Relaxed structures from a DFT study of SiH4 adsorbed on Si(100)-(2×1), with one Br on each dimer atom

They can include metastable forms and reference structures, such as a clean host or a free molecule. Learned potentials proposed many of the starting structures, and made any amorphous part.

A slab (Br8H20Si57), relaxed in r2SCAN+rVV10 with the first 32 atoms held:
85
Lattice="10.8715 0 0 0 10.8715 0 0 0 28" pbc="T T F"
H 0.806 0.806 5.004
H 6.24 0.804 5
H 1.912 1.912 5.004
H 7.349 1.914 5
H 3.524 3.524 5.004
H 8.958 3.522 5
H 4.63 4.63 5.004
H 10.067 4.632 5
H 0.804 6.24 5
H 6.242 6.242 5.004
H 1.914 7.349 5
H 7.348 7.348 5.004
H 3.522 8.958 5
H 8.959 8.959 5.004
H 4.632 10.067 5
H 10.066 10.066 5.004
Si 0 0 5.927
Si 5.436 0 5.927
Si 2.718 2.718 5.927
Si 8.154 2.718 5.927
Si 0 5.436 5.927
Si 5.436 5.436 5.927
Si 2.718 8.154 5.927
Si 8.154 8.154 5.927
Si 4.077 1.359 7.286
Si 9.513 1.359 7.286
Si 1.359 4.077 7.286
Si 6.795 4.077 7.286
Si 4.077 6.795 7.286
Si 9.513 6.795 7.286
Si 1.359 9.513 7.286
Si 6.795 9.513 7.286
Si 8.132 0.022 8.643
Si 5.458 2.696 8.643
Si 10.85 2.74 8.643
Si 8.176 5.414 8.642
Si 2.696 5.458 8.643
Si 0.022 8.132 8.643
Si 5.414 8.176 8.643
Si 2.74 10.85 8.642
Si 1.359 1.359 9.921
Si 4.077 4.077 9.921
Si 6.795 6.795 9.921
Si 9.512 9.513 9.922
Si 6.795 1.359 10.078
Si 9.512 4.077 10.078
Si 1.359 6.795 10.077
Si 4.077 9.513 10.077
Si 0 0 11.243
Si 2.719 2.718 11.242
Si 5.437 5.436 11.243
Si 8.154 8.154 11.244
Si 5.436 0 11.475
Si 8.154 2.718 11.475
Si 0 5.436 11.474
Si 2.718 8.154 11.474
Si 9.579 1.294 12.725
Si 4.012 1.425 12.725
Si 1.423 4.01 12.722
Si 6.729 4.142 12.725
Si 4.144 6.731 12.722
Si 9.447 6.861 12.725
Si 6.86 9.447 12.725
Si 1.293 9.578 12.724
Si 2.214 0.503 13.932
Si 0.507 2.212 13.934
Si 4.929 3.225 13.934
Si 3.222 4.933 13.927
Si 7.65 5.939 13.934
Si 5.942 7.648 13.935
Si 10.366 8.66 13.936
Si 8.657 10.369 13.933
Br 8.137 0.022 16.028
Br 0.002 2.729 16.035
Br 5.432 2.721 16.038
Br 8.169 5.418 16.03
Br 2.699 5.46 16.021
Br 0.005 8.147 16.035
Br 5.429 8.159 16.035
Br 2.734 10.853 16.027
H 2.739 2.385 18.286
H 1.452 4.32 18.964
H 3.866 4.358 19.125
Si 2.659 3.507 19.248
H 2.572 2.975 20.629

A slab (Br8H20Si57), relaxed in r2SCAN+rVV10 with the first 32 atoms held:
85
Lattice="10.8715 0 0 0 10.8715 0 0 0 28" pbc="T T F"
H 0.806 0.806 5.004
H 6.24 0.804 5
H 1.912 1.912 5.004
H 7.349 1.914 5
H 3.524 3.524 5.004
H 8.958 3.522 5
H 4.63 4.63 5.004
H 10.067 4.632 5
H 0.804 6.24 5
H 6.242 6.242 5.004
H 1.914 7.349 5
H 7.348 7.348 5.004
H 3.522 8.958 5
H 8.959 8.959 5.004
H 4.632 10.067 5
H 10.066 10.066 5.004
Si 0 0 5.927
Si 5.436 0 5.927
Si 2.718 2.718 5.927
Si 8.154 2.718 5.927
Si 0 5.436 5.927
Si 5.436 5.436 5.927
Si 2.718 8.154 5.927
Si 8.154 8.154 5.927
Si 4.077 1.359 7.286
Si 9.513 1.359 7.286
Si 1.359 4.077 7.286
Si 6.795 4.077 7.286
Si 4.077 6.795 7.286
Si 9.513 6.795 7.286
Si 1.359 9.513 7.286
Si 6.795 9.513 7.286
Si 8.132 0.022 8.643
Si 5.458 2.696 8.643
Si 10.85 2.74 8.643
Si 8.176 5.414 8.642
Si 2.696 5.458 8.643
Si 0.022 8.132 8.643
Si 5.414 8.176 8.643
Si 2.74 10.85 8.642
Si 1.359 1.359 9.921
Si 4.077 4.077 9.921
Si 6.795 6.795 9.921
Si 9.513 9.513 9.922
Si 6.795 1.359 10.078
Si 9.512 4.077 10.078
Si 1.359 6.795 10.077
Si 4.077 9.514 10.078
Si 0 0 11.244
Si 2.718 2.717 11.243
Si 5.436 5.435 11.242
Si 8.154 8.154 11.243
Si 5.436 0 11.475
Si 8.154 2.718 11.475
Si 0 5.436 11.474
Si 2.718 8.155 11.474
Si 9.579 1.294 12.725
Si 4.012 1.425 12.725
Si 1.423 4.01 12.722
Si 6.729 4.142 12.725
Si 4.144 6.731 12.722
Si 9.448 6.862 12.724
Si 6.86 9.447 12.724
Si 1.293 9.578 12.726
Si 2.215 0.504 13.934
Si 0.506 2.212 13.935
Si 4.929 3.225 13.935
Si 3.221 4.933 13.926
Si 7.651 5.94 13.932
Si 5.942 7.648 13.934
Si 10.366 8.66 13.936
Si 8.657 10.369 13.933
Br 8.131 0.018 16.027
Br 5.433 2.723 16.039
Br 10.866 2.725 16.035
Br 8.172 5.421 16.027
Br 2.692 5.456 16.021
Br 0.006 8.15 16.036
Br 5.424 8.153 16.034
Br 2.735 10.856 16.03
H 5.756 5.404 18.281
H 3.858 6.752 18.945
H 3.757 4.342 19.145
Si 4.64 5.528 19.246
H 5.18 5.623 20.623
